Relaxed surfaces of Sn3NiCo2 (Cmmm)

Miller indices refer to the conventional cell with roughly a = 5.3 Å, b = 9.1 Å, c = 4.2 Å. A slab's termination, or an adsorbate's site, needn't be the most stable one. Unless it was free, the lattice is the bulk crystal's, which may come from another functional.

A (001) slab (8 Co, 4 Ni and 12 Sn atoms), relaxed in RPBE with the first 12 atoms held:
24
Lattice="5.4054 0 0 0 9.0697 0 0 0 20.7796" pbc="T T F"
Sn 0 0 5.633
Sn 2.703 4.535 5.633
Ni 2.703 0 5.975
Co 1.351 2.267 6.001
Co 4.054 2.267 6.001
Ni 0 4.535 5.975
Co 1.351 6.802 6.001
Co 4.054 6.802 6.001
Sn 2.703 1.553 8.057
Sn 0 2.982 8.057
Sn 0 6.088 8.057
Sn 2.703 7.517 8.057
Ni 2.703 0 10.191
Co 1.351 2.267 10.211
Co 4.054 2.267 10.211
Ni 0 4.535 10.191
Co 1.351 6.802 10.211
Co 4.054 6.802 10.211
Sn 0 0 10.29
Sn 2.703 4.535 10.29
Sn 2.703 1.529 12.459
Sn 0 3.006 12.459
Sn 0 6.064 12.459
Sn 2.703 7.541 12.459

A (001) slab (8 Co, 4 Ni and 12 Sn atoms), relaxed in RPBE with the first 12 atoms held:
24
Lattice="5.4054 0 0 0 9.0697 0 0 0 20.7796" pbc="T T F"
Sn 2.703 1.532 5.812
Sn 0 3.002 5.812
Sn 0 6.067 5.812
Sn 2.703 7.537 5.812
Sn 0 0 8.057
Ni 2.703 0 8.057
Co 1.351 2.267 8.057
Co 4.054 2.267 8.057
Ni 0 4.535 8.057
Sn 2.703 4.535 8.057
Co 1.351 6.802 8.057
Co 4.054 6.802 8.057
Sn 2.703 1.569 10.211
Sn 0 2.966 10.211
Sn 0 6.104 10.211
Sn 2.703 7.501 10.211
Ni 2.703 0 12.286
Co 1.351 2.267 12.269
Co 4.054 2.267 12.269
Ni 0 4.535 12.286
Co 1.351 6.802 12.269
Co 4.054 6.802 12.269
Sn 0 0 12.637
Sn 2.703 4.535 12.637

A (001) slab with H added as an adsorbate (8 Co, 1 H, 4 Ni and 12 Sn atoms), relaxed in RPBE with the first 12 atoms held:
25
Lattice="5.4054 0 0 0 9.0697 0 0 0 20.7796" pbc="T T F"
Sn 2.703 1.532 5.812
Sn 0 3.002 5.812
Sn 0 6.067 5.812
Sn 2.703 7.537 5.812
Sn 0 0 8.057
Ni 2.703 0 8.057
Co 1.351 2.267 8.057
Co 4.054 2.267 8.057
Ni 0 4.535 8.057
Sn 2.703 4.535 8.057
Co 1.351 6.802 8.057
Co 4.054 6.802 8.057
Sn 2.703 1.567 10.206
Sn 0 2.959 10.214
Sn 0 6.098 10.201
Sn 2.703 7.508 10.208
Co 1.349 2.254 12.301
Co 4.057 2.254 12.301
Ni 0 4.526 12.271
Co 1.353 6.795 12.251
Co 4.053 6.795 12.251
Ni 2.703 9.049 12.333
Sn 2.703 4.547 12.602
Sn 0 9.04 12.634
H 2.703 1.547 13.079
